Relaxed structures: Pnma Ca2Si(100) on Fm-3m BaF2(111)

3 cells of Ca2Si(100) on 8 of BaF2(111), with [001] along [10-1]; the film is strained by +4.5% and −3.3% in the plane and −0.3% along its normal. The learned potential PET-MAD placed the film on the substrate, for up to three pairs of terminations. DFT then relaxed up to 6 Å on each side of the interface, with the rest of the substrate held and the rest of the film rigid, and the same atoms of each slab alone.

The interface (48 Ba, 72 Ca, 96 F and 36 Si atoms), relaxed in r2SCAN+rVV10:
252
Lattice="8.7048 0 0 0 15.0771 0 0 0 57.6" pbc="T T F"
F 2.177 3.768 7.142
F 6.529 3.768 7.142
F 0.001 7.537 7.142
F 4.353 7.537 7.142
F 2.177 11.306 7.142
F 6.529 11.306 7.142
F 0.001 15.075 7.142
F 4.353 15.075 7.142
Ba 2.173 1.251 7.967
Ba 6.526 1.251 7.967
Ba 4.349 5.02 7.967
Ba 8.702 5.02 7.967
Ba 2.173 8.79 7.967
Ba 6.526 8.79 7.967
Ba 4.349 12.559 7.967
Ba 8.702 12.559 7.967
F -0.001 2.509 8.875
F 4.352 2.509 8.875
F 2.175 6.278 8.875
F 6.528 6.278 8.875
F -0.001 10.048 8.875
F 4.352 10.048 8.875
F 2.175 13.817 8.875
F 6.528 13.817 8.875
F 2.177 1.258 10.611
F 6.529 1.258 10.611
F 0.001 5.028 10.611
F 4.353 5.028 10.611
F 2.177 8.797 10.611
F 6.529 8.797 10.611
F 0.001 12.566 10.611
F 4.353 12.566 10.611
Ba 4.348 2.512 11.521
Ba 8.7 2.512 11.521
Ba 2.172 6.282 11.521
Ba 6.524 6.282 11.521
Ba 4.348 10.051 11.521
Ba 8.7 10.051 11.521
Ba 2.172 13.82 11.521
Ba 6.524 13.82 11.521
F 0 0 12.422
F 4.352 0 12.422
F 2.176 3.769 12.422
F 6.529 3.769 12.422
F 0 7.539 12.422
F 4.352 7.539 12.422
F 2.176 11.308 12.422
F 6.529 11.308 12.422
F 0 2.513 14.199
F 4.352 2.513 14.199
F 2.176 6.282 14.199
F 6.529 6.282 14.199
F 0 10.051 14.199
F 4.352 10.051 14.199
F 2.176 13.821 14.199
F 6.529 13.821 14.199
Ba 0 0 15.087
Ba 4.352 0 15.087
Ba 2.176 3.769 15.087
Ba 6.529 3.769 15.087
Ba 0 7.539 15.087
Ba 4.352 7.539 15.087
Ba 2.176 11.308 15.087
Ba 6.529 11.308 15.087
F 2.176 1.256 15.976
F 6.529 1.256 15.976
F 0 5.026 15.976
F 4.352 5.026 15.976
F 2.176 8.795 15.976
F 6.529 8.795 15.976
F 0 12.564 15.976
F 4.352 12.564 15.976
F 0 0 17.753
F 4.352 0 17.753
F 2.176 3.769 17.753
F 6.529 3.769 17.753
F 0 7.539 17.753
F 4.352 7.539 17.753
F 2.176 11.308 17.753
F 6.529 11.308 17.753
Ba 2.176 1.256 18.641
Ba 6.529 1.256 18.641
Ba 0 5.026 18.641
Ba 4.352 5.026 18.641
Ba 2.176 8.795 18.641
Ba 6.529 8.795 18.641
Ba 0 12.564 18.641
Ba 4.352 12.564 18.641
F 0 2.513 19.529
F 4.352 2.513 19.529
F 2.176 6.282 19.529
F 6.529 6.282 19.529
F 0 10.051 19.529
F 4.352 10.051 19.529
F 2.176 13.821 19.529
F 6.529 13.821 19.529
F 2.176 1.256 21.306
F 6.529 1.256 21.306
F 0 5.026 21.306
F 4.352 5.026 21.306
F 2.176 8.795 21.306
F 6.529 8.795 21.306
F 0 12.564 21.306
F 4.352 12.564 21.306
Ba 4.348 2.496 22.09
Ba 0.03 2.499 22.17
Ba 2.155 6.269 22.211
Ba 6.495 6.307 22.172
Ba 2.191 13.787 22.246
Ba 6.537 13.815 22.218
Ba 0.031 10.043 22.254
Ba 4.349 10.058 22.262
F 6.571 3.804 22.975
F 2.189 3.781 23.108
F 0.024 15.049 23.09
F 4.361 15.042 23.107
F 8.67 7.501 23.163
F 4.286 7.553 23.196
F 2.2 11.275 23.231
F 6.551 11.283 23.17
F 4.502 2.509 24.548
F 8.637 2.448 24.777
F 6.393 6.249 24.831
F 2.092 6.242 24.921
F 0.084 9.993 24.938
F 2.258 13.699 24.934
F 6.61 13.856 24.896
F 4.34 10.036 25.014
Ba 6.573 3.747 25.535
Ba 0.082 0.023 25.747
Ba 4.368 0.106 25.76
Ba 2.419 3.666 25.769
Ba 8.553 7.306 25.816
Ba 6.709 11.265 25.826
Ba 4.143 7.505 25.861
Ba 2.286 11.305 26.038
F 2.191 1.234 26.123
F 4.5 5.054 26.649
F 6.394 8.709 26.598
F 0.139 4.573 26.715
F 4.683 12.672 26.702
F 0.176 12.725 26.823
F 4.817 2.39 26.998
F 1.625 8.752 26.976
Ca 5.121 3.853 28.555
Ca 5.499 13.352 28.694
Ca 5.969 8.629 28.811
Ca 0.182 3.767 28.891
Ca 0.34 13.366 29.046
Ca 0.812 8.717 29.151
Si 7.268 0.906 29.302
Si 7.299 6.145 29.799
Si 7.338 11.048 29.856
Si 2.805 3.608 30.247
Si 3.371 8.587 30.226
Si 2.997 13.582 30.194
Ca 4.402 1.072 30.569
Ca 4.432 6.061 30.879
Ca 4.453 11.106 30.889
Ca 0.99 1.077 31.417
Ca 1.012 5.951 31.69
Ca 1.037 11.187 31.812
Ca 6.614 3.559 32.073
Ca 6.628 8.565 32.091
Ca 6.609 13.67 32.085
Ca 3.128 13.68 33.137
Ca 3.119 3.516 33.157
Ca 3.132 8.574 33.164
Si 4.718 1.057 33.697
Si 0.299 3.568 33.883
Si 4.665 6.046 33.855
Si 0.299 8.594 33.883
Si 4.649 11.127 33.861
Si 0.299 13.62 33.883
Ca 7.497 1.051 34.548
Ca 7.497 6.077 34.548
Ca 7.497 11.102 34.548
Ca 2.247 1.054 35.61
Ca 2.247 6.08 35.61
Ca 2.247 11.106 35.61
Ca 5.414 3.562 35.858
Ca 5.414 8.588 35.858
Ca 5.414 13.613 35.858
Ca 0.166 3.567 36.916
Ca 0.166 8.593 36.916
Ca 0.166 13.619 36.916
Si 7.369 1.044 37.578
Si 7.369 6.07 37.578
Si 7.369 11.095 37.578
Si 3.016 3.56 37.671
Si 3.016 8.586 37.671
Si 3.016 13.612 37.671
Ca 4.519 1.054 38.331
Ca 4.519 6.08 38.331
Ca 4.519 11.106 38.331
Ca 1.063 1.05 39.389
Ca 1.063 6.076 39.389
Ca 1.063 11.101 39.389
Ca 6.599 3.567 39.638
Ca 6.599 8.593 39.638
Ca 6.599 13.618 39.638
Ca 3.146 3.563 40.701
Ca 3.146 8.589 40.701
Ca 3.146 13.615 40.701
Si 4.65 1.057 41.365
Si 4.65 6.083 41.365
Si 4.65 11.108 41.365
Si 0.299 3.568 41.451
Si 0.299 8.594 41.451
Si 0.299 13.62 41.451
Ca 7.497 1.051 42.116
Ca 7.497 6.077 42.116
Ca 7.497 11.102 42.116
Ca 2.247 1.054 43.177
Ca 2.247 6.08 43.177
Ca 2.247 11.106 43.177
Ca 5.414 3.562 43.425
Ca 5.414 8.588 43.425
Ca 5.414 13.613 43.425
Ca 0.166 3.567 44.483
Ca 0.166 8.593 44.483
Ca 0.166 13.619 44.483
Si 7.369 1.044 45.145
Si 7.369 6.07 45.145
Si 7.369 11.095 45.145
Si 3.016 3.56 45.238
Si 3.016 8.586 45.238
Si 3.016 13.612 45.238
Ca 4.519 1.047 45.833
Ca 4.519 6.072 45.833
Ca 4.519 11.098 45.833
Ca 1.075 1.051 46.962
Ca 1.075 6.076 46.962
Ca 1.075 11.102 46.962
Ca 6.605 3.562 47.282
Ca 6.605 8.587 47.282
Ca 6.605 13.613 47.282
Ca 3.242 3.561 48.228
Ca 3.242 8.587 48.228
Ca 3.242 13.613 48.228
Si 4.578 1.049 48.77
Si 4.578 6.074 48.77
Si 4.578 11.1 48.77
Si 0.374 3.565 49.287
Si 0.374 8.591 49.287
Si 0.374 13.617 49.287
Ca 7.224 1.05 49.827
Ca 7.224 6.076 49.827
Ca 7.224 11.102 49.827
Ca 2.089 1.048 50.386
Ca 2.089 6.074 50.386
Ca 2.089 11.1 50.386

The strained slab of Pnma Ca2Si(100) alone (72 Ca and 36 Si atoms), relaxed in r2SCAN+rVV10:
108
Lattice="8.7048 0 0 0 15.0771 0 0 0 35.84" pbc="T T F"
Ca 5.637 3.378 7.033
Ca 5.641 8.399 7.032
Ca 5.641 13.426 7.032
Ca 0.507 3.373 7.563
Ca 0.509 8.4 7.575
Ca 0.509 13.427 7.572
Si 7.339 0.863 8.136
Si 7.339 5.886 8.134
Si 7.341 10.914 8.137
Si 3.146 3.376 8.669
Si 3.152 8.4 8.668
Si 3.151 13.425 8.668
Ca 4.472 0.862 9.19
Ca 4.476 5.887 9.196
Ca 4.476 10.913 9.193
Ca 1.1 0.866 10.127
Ca 1.099 5.879 10.124
Ca 1.102 10.915 10.127
Ca 6.634 3.368 10.473
Ca 6.633 8.4 10.475
Ca 6.633 13.426 10.473
Ca 3.184 3.374 11.599
Ca 3.182 8.398 11.596
Ca 3.183 13.426 11.597
Si 4.714 0.861 12.226
Si 4.713 5.886 12.229
Si 4.713 10.912 12.228
Si 0.342 3.375 12.276
Si 0.342 8.4 12.276
Si 0.342 13.426 12.276
Ca 7.54 0.857 12.942
Ca 7.54 5.883 12.942
Ca 7.54 10.909 12.942
Ca 2.289 0.861 14.003
Ca 2.289 5.886 14.003
Ca 2.289 10.912 14.003
Ca 5.457 3.368 14.251
Ca 5.457 8.394 14.251
Ca 5.457 13.42 14.251
Ca 0.209 3.374 15.309
Ca 0.209 8.399 15.309
Ca 0.209 13.425 15.309
Si 7.411 0.85 15.971
Si 7.411 5.876 15.971
Si 7.411 10.902 15.971
Si 3.058 3.367 16.064
Si 3.058 8.392 16.064
Si 3.058 13.418 16.064
Ca 4.562 0.861 16.724
Ca 4.562 5.886 16.724
Ca 4.562 10.912 16.724
Ca 1.106 0.856 17.782
Ca 1.106 5.882 17.782
Ca 1.106 10.908 17.782
Ca 6.642 3.374 18.031
Ca 6.642 8.399 18.031
Ca 6.642 13.425 18.031
Ca 3.189 3.37 19.094
Ca 3.189 8.396 19.094
Ca 3.189 13.421 19.094
Si 4.693 0.864 19.758
Si 0.342 3.375 19.844
Si 4.693 5.889 19.758
Si 0.342 8.4 19.844
Si 4.693 10.915 19.758
Si 0.342 13.426 19.844
Ca 7.54 0.857 20.509
Ca 7.54 5.883 20.509
Ca 7.54 10.909 20.509
Ca 2.289 0.861 21.57
Ca 2.289 5.886 21.57
Ca 2.289 10.912 21.57
Ca 5.457 3.368 21.818
Ca 5.457 8.394 21.818
Ca 5.457 13.42 21.818
Ca 0.209 3.374 22.876
Ca 0.209 8.399 22.876
Ca 0.209 13.425 22.876
Si 7.411 0.85 23.538
Si 7.411 5.876 23.538
Si 7.411 10.902 23.538
Si 3.058 3.367 23.631
Si 3.058 8.392 23.631
Si 3.058 13.418 23.631
Ca 4.562 0.853 24.226
Ca 4.562 5.879 24.226
Ca 4.562 10.905 24.226
Ca 1.117 0.857 25.355
Ca 1.117 5.883 25.355
Ca 1.117 10.908 25.355
Ca 6.647 3.368 25.676
Ca 6.647 8.394 25.676
Ca 6.647 13.42 25.676
Ca 3.285 3.368 26.621
Ca 3.285 8.394 26.621
Ca 3.285 13.419 26.621
Si 4.62 0.855 27.163
Si 4.62 5.881 27.163
Si 4.62 10.906 27.163
Si 0.417 3.372 27.68
Si 0.417 8.397 27.68
Si 0.417 13.423 27.68
Ca 7.267 0.857 28.22
Ca 7.267 5.882 28.22
Ca 7.267 10.908 28.22
Ca 2.132 0.855 28.779
Ca 2.132 5.881 28.779
Ca 2.132 10.906 28.779
